Relaxed structures: Ba3Ga5

In Ba3Ga5, one Ba atom in 12 (18-fold site) was replaced by Sr, Y or La. All runs used one cell of 32 atoms, in which the atoms and the lattice relaxed.

Ba3Ga5 (P63/mmc), relaxed in HSE06:
{"group": "P6_3/mmc", "cell": {"a": 5.992, "c": 14.321}, "sites": [["Ba", "2a", 0, 0, 0], ["Ba", "4f", "1/3", "2/3", 0.1267], ["Ga", "4f", "1/3", "2/3", 0.6171], ["Ga", "6h", 0.1516, 0.3032, 0.75]]}

Sr substituting for Ba (18-fold site) in Ba3Ga5 (P63/mmc), 1 in 12, relaxed in r2SCAN:
{"group": "P-3m1", "cell": {"a": 5.973, "c": 28.359}, "sites": [["Ba", "1b", 0, 0, 0.5], ["Ba", "2c", 0, 0, 0.2499], ["Ba", "2d", "1/3", "2/3", 0.0618], ["Ba", "2d", "1/3", "2/3", 0.1859], ["Ba", "2d", "1/3", "2/3", 0.5631], ["Ba", "2d", "1/3", "2/3", 0.6878], ["Ga", "2d", "1/3", "2/3", 0.3085], ["Ga", "2d", "1/3", "2/3", 0.4406], ["Ga", "2d", "1/3", "2/3", 0.8103], ["Ga", "2d", "1/3", "2/3", 0.9418], ["Ga", "6i", 0.1496, 0.2993, 0.876], ["Ga", "6i", 0.1505, 0.301, 0.3746], ["Sr", "1a", 0, 0, 0]]}

Sr substituting for Ba (18-fold site) in Ba3Ga5 (P63/mmc), 1 in 12, relaxed in PBEsol:
{"group": "P-3m1", "cell": {"a": 5.898, "c": 27.869}, "sites": [["Ba", "1b", 0, 0, 0.5], ["Ba", "2c", 0, 0, 0.2503], ["Ba", "2d", "1/3", "2/3", 0.0624], ["Ba", "2d", "1/3", "2/3", 0.186], ["Ba", "2d", "1/3", "2/3", 0.5632], ["Ba", "2d", "1/3", "2/3", 0.6873], ["Ga", "2d", "1/3", "2/3", 0.3071], ["Ga", "2d", "1/3", "2/3", 0.4422], ["Ga", "2d", "1/3", "2/3", 0.8083], ["Ga", "2d", "1/3", "2/3", 0.9432], ["Ga", "6i", 0.1507, 0.3014, 0.8757], ["Ga", "6i", 0.1512, 0.3024, 0.3747], ["Sr", "1a", 0, 0, 0]]}

Sr substituting for Ba (18-fold site) in Ba3Ga5 (P63/mmc), 1 in 12, relaxed in HSE06:
{"group": "P-3m1", "cell": {"a": 5.978, "c": 28.633}, "sites": [["Ba", "1b", 0, 0, 0.5], ["Ba", "2c", 0, 0, 0.25], ["Ba", "2d", "1/3", "2/3", 0.0623], ["Ba", "2d", "1/3", "2/3", 0.1856], ["Ba", "2d", "1/3", "2/3", 0.5636], ["Ba", "2d", "1/3", "2/3", 0.6871], ["Ga", "2d", "1/3", "2/3", 0.3079], ["Ga", "2d", "1/3", "2/3", 0.4415], ["Ga", "2d", "1/3", "2/3", 0.8091], ["Ga", "2d", "1/3", "2/3", 0.9425], ["Ga", "6i", 0.1515, 0.3031, 0.8757], ["Ga", "6i", 0.1521, 0.3042, 0.3747], ["Sr", "1a", 0, 0, 0]]}

Y substituting for Ba (18-fold site) in Ba3Ga5 (P63/mmc), 1 in 12, relaxed in r2SCAN:
32
Lattice="5.9475 -0.0003 -0.002 -2.974 5.1506 0.002 -0.0097 0.0056 28.7248" pbc="T T T"
Ba -0.025 3.445 1.775
Ga 2.945 1.73 1.94
Ga 1.286 0.774 3.715
Ga 4.602 0.774 3.716
Ga 2.944 3.645 3.715
Ba -0.03 3.448 5.405
Ga 2.944 1.731 5.547
Ba 5.919 0.013 7.277
Ga -0.026 3.446 8.914
Ba 2.948 1.728 9.024
Ga -0.024 1.57 10.805
Ga -1.649 4.382 10.806
Ga 1.599 4.382 10.805
Ba 2.951 1.727 12.589
Ga -0.023 3.444 12.692
Ba 5.929 0.007 14.357
Ga 2.958 1.723 16.061
Ba -0.016 3.44 16.182
Ga 1.347 0.791 17.968
Ga 4.573 0.791 17.966
Ga 2.96 3.584 17.968
Ba -0.013 3.438 19.762
Ga 2.961 1.721 19.885
Ba 2.965 5.152 21.345
Ga -0.008 3.435 23.249
Ba 2.966 1.718 23.367
Ga -0.008 1.603 25.157
Ga -1.596 4.352 25.157
Ga 1.579 4.351 25.157
Ba 2.965 1.719 27.146
Ga -0.01 3.436 27.204
Y -2.981 5.152 27.651

Y substituting for Ba (18-fold site) in Ba3Ga5 (P63/mmc), 1 in 12, relaxed in PBEsol:
32
Lattice="5.8489 -0.0001 -0.0005 -2.9245 5.0652 0.0005 -0.0024 0.0014 28.2405" pbc="T T T"
Ga 2.907 1.696 1.693
Ba -0.017 3.383 1.74
Ga 1.318 0.778 3.592
Ga 4.497 0.778 3.591
Ga 2.907 3.531 3.592
Ba -0.017 3.384 5.288
Ga 2.908 1.695 5.513
Ba 5.832 0.007 7.125
Ga -0.016 3.383 8.712
Ba 2.909 1.695 8.888
Ga -0.016 1.552 10.626
Ga -1.601 4.298 10.627
Ga 1.57 4.298 10.626
Ba 2.909 1.694 12.375
Ga -0.015 3.383 12.537
Ba 5.835 0.005 14.102
Ga 2.911 1.693 15.755
Ba -0.014 3.382 15.934
Ga 1.335 0.783 17.684
Ga 4.487 0.783 17.684
Ga 2.911 3.513 17.684
Ba -0.013 3.381 19.438
Ga 2.911 1.693 19.62
Ba 5.836 0.004 21.055
Ga -0.013 3.381 22.835
Ba 2.912 1.693 22.993
Ga -0.012 1.569 24.757
Ga -1.582 4.287 24.757
Ga 1.557 4.287 24.757
Ba 2.912 1.693 26.617
Ga -0.013 3.381 26.767
Y 5.836 0.004 27.346

Y substituting for Ba (18-fold site) in Ba3Ga5 (P63/mmc), 1 in 12, relaxed in HSE06:
32
Lattice="5.9519 0.0002 0.0005 -2.9757 5.1546 -0.0005 0.0027 -0.0015 28.902" pbc="T T T"
Ba -0.012 3.44 1.784
Ga 2.965 1.722 1.861
Ga 1.329 0.778 3.713
Ga 4.6 0.778 3.714
Ga 2.965 3.611 3.713
Ba -0.011 3.44 5.418
Ga 2.964 1.722 5.607
Ba 5.94 0.004 7.291
Ga -0.012 3.44 8.948
Ba 2.964 1.722 9.102
Ga -0.012 1.579 10.876
Ga -1.624 4.371 10.876
Ga 1.6 4.371 10.876
Ba 2.964 1.722 12.659
Ga -0.012 3.441 12.801
Ba 5.941 0.004 14.424
Ga 2.964 1.723 16.152
Ba -0.012 3.441 16.306
Ga 1.362 0.799 18.092
Ga 4.564 0.798 18.092
Ga 2.963 3.572 18.092
Ba -0.013 3.441 19.882
Ga 2.963 1.723 20.042
Ba 5.941 0.004 21.478
Ga -0.012 3.441 23.399
Ba 2.964 1.722 23.528
Ga -0.012 1.605 25.331
Ga -1.602 4.359 25.33
Ga 1.578 4.359 25.331
Ba 2.964 1.723 27.279
Ga -0.013 3.441 27.382
Y 5.94 0.004 27.858

La substituting for Ba (18-fold site) in Ba3Ga5 (P63/mmc), 1 in 12, relaxed in r2SCAN:
32
Lattice="5.9527 0 0 -2.9763 5.1552 0 0 0 28.5565" pbc="T T T"
Ga 2.97 1.716 1.759
Ba -0.006 3.435 1.761
Ga 1.328 0.768 3.597
Ga 4.612 0.768 3.597
Ga 2.97 3.612 3.597
Ba -0.006 3.435 5.328
Ga 2.97 1.716 5.467
Ba 2.97 5.153 7.157
Ga -0.006 3.435 8.829
Ba 2.97 1.716 8.946
Ga -0.006 1.555 10.715
Ga -1.634 4.375 10.715
Ga 1.622 4.375 10.715
Ba 2.97 1.716 12.495
Ga -0.006 3.435 12.596
Ba 2.97 5.153 14.262
Ga 2.97 1.716 15.964
Ba -0.006 3.435 16.086
Ga 1.354 0.783 17.868
Ga 4.587 0.783 17.868
Ga 2.97 3.583 17.868
Ba -0.006 3.435 19.658
Ga 2.97 1.716 19.778
Ba 2.97 5.153 21.285
Ba 2.97 1.716 23.228
Ga -0.006 3.435 23.153
Ga -0.006 1.567 25.037
Ga -1.623 4.369 25.037
Ga 1.611 4.369 25.037
Ba 2.97 1.716 26.908
Ga -0.006 3.435 27.011
La 2.97 5.153 27.786

La substituting for Ba (18-fold site) in Ba3Ga5 (P63/mmc), 1 in 12, relaxed in PBEsol:
32
Lattice="5.8709 0 0 -2.9354 5.0843 0 0 0 28.0144" pbc="T T T"
Ga 2.93 1.693 1.611
Ba -0.006 3.388 1.745
Ga 1.325 0.767 3.493
Ga 4.534 0.767 3.493
Ga 2.93 3.545 3.493
Ba -0.006 3.388 5.208
Ga 2.93 1.693 5.394
Ba 2.93 5.082 7.006
Ga -0.006 3.388 8.605
Ba 2.93 1.693 8.771
Ga -0.006 1.542 10.503
Ga -1.604 4.31 10.503
Ga 1.592 4.31 10.503
Ba 2.93 1.693 12.243
Ga -0.006 3.388 12.398
Ba 2.93 5.082 14.006
Ga 2.93 1.693 15.613
Ba -0.006 3.388 15.788
Ga 1.342 0.776 17.531
Ga 4.517 0.776 17.531
Ga 2.93 3.526 17.531
Ba -0.006 3.388 19.282
Ga 2.93 1.693 19.451
Ba 2.93 5.082 20.934
Ga -0.006 3.388 22.671
Ba 2.93 1.693 22.804
Ga -0.006 1.556 24.581
Ga -1.592 4.304 24.581
Ga 1.581 4.304 24.581
Ba 2.93 1.693 26.357
Ga -0.006 3.388 26.552
La 2.93 5.082 27.399

La substituting for Ba (18-fold site) in Ba3Ga5 (P63/mmc), 1 in 12, relaxed in HSE06:
32
Lattice="5.9619 0 0 -2.9809 5.1631 0 0 0 28.7744" pbc="T T T"
Ga 2.975 1.719 1.744
Ba -0.006 3.44 1.782
Ga 1.345 0.778 3.624
Ga 4.605 0.778 3.624
Ga 2.975 3.602 3.624
Ba -0.006 3.44 5.356
Ga 2.975 1.719 5.535
Ba 2.975 5.161 7.211
Ga -0.006 3.44 8.877
Ba 2.975 1.719 9.032
Ga -0.006 1.574 10.801
Ga -1.622 4.373 10.801
Ga 1.61 4.373 10.801
Ba 2.975 1.719 12.581
Ga -0.006 3.44 12.721
Ba 2.975 5.161 14.343
Ga 2.975 1.719 16.07
Ba -0.006 3.44 16.226
Ga 1.369 0.792 18.008
Ga 4.581 0.792 18.008
Ga 2.975 3.573 18.008
Ba -0.006 3.44 19.798
Ga 2.975 1.719 19.953
Ba 2.975 5.161 21.413
Ga -0.006 3.44 23.32
Ba 2.975 1.719 23.415
Ga -0.006 1.58 25.235
Ga -1.616 4.37 25.235
Ga 1.605 4.37 25.235
Ba 2.975 1.719 27.105
Ga -0.006 3.44 27.237
La 2.975 5.161 27.974
